Relaxed point defects in Pd2MnLi (Fm-3m)

Each is one defect in a periodic cell, named by the atoms that it adds and removes. Nearby atoms may have rearranged, and its site needn't be the most stable one. Unless it was free, the lattice is the bulk crystal's, which may come from another functional.

One interstitial H atom (HLi8Mn8Pd16, net moment 37.2 μB), relaxed in r2SCAN with the lattice free:
33
Lattice="-6.1452 0.0024 6.0898 0 6.0923 6.0923 0 6.0874 -6.0874" pbc="T T T"
Pd -1.541 4.557 -1.518
Pd -1.535 7.608 -1.523
Mn -3.106 3.075 0.031
Li -3.049 6.061 0.024
Mn -3.033 9.165 0.034
Pd -1.541 1.526 1.513
Pd -4.653 4.565 1.521
Pd -1.514 4.565 1.521
Pd -4.599 7.616 1.515
Pd -1.541 7.604 1.529
Pd -1.487 10.655 1.523
Li -3.049 3.068 3.017
Mn -3.106 6.054 3.01
Li -3.091 9.158 3.02
Mn -3.033 12.144 3.013
Li -6.142 6.1 3.056
Mn -6.143 9.126 3.051
Pd -4.434 1.521 4.564
Pd -4.599 4.559 4.572
Pd -1.541 4.573 4.56
Pd -4.604 7.611 4.567
Pd -1.705 7.611 4.567
Pd -4.599 10.662 4.562
Li -6.142 3.024 6.067
Mn -6.142 6.095 6.083
Li -3.091 6.064 6.114
Li -6.143 9.122 6.078
Pd -4.626 4.567 7.611
Pd -4.599 7.606 7.619
Li -6.143 6.11 9.154
Mn -6.143 9.119 9.151
H -6.143 7.613 10.657
Mn -6.143 6.107 12.163
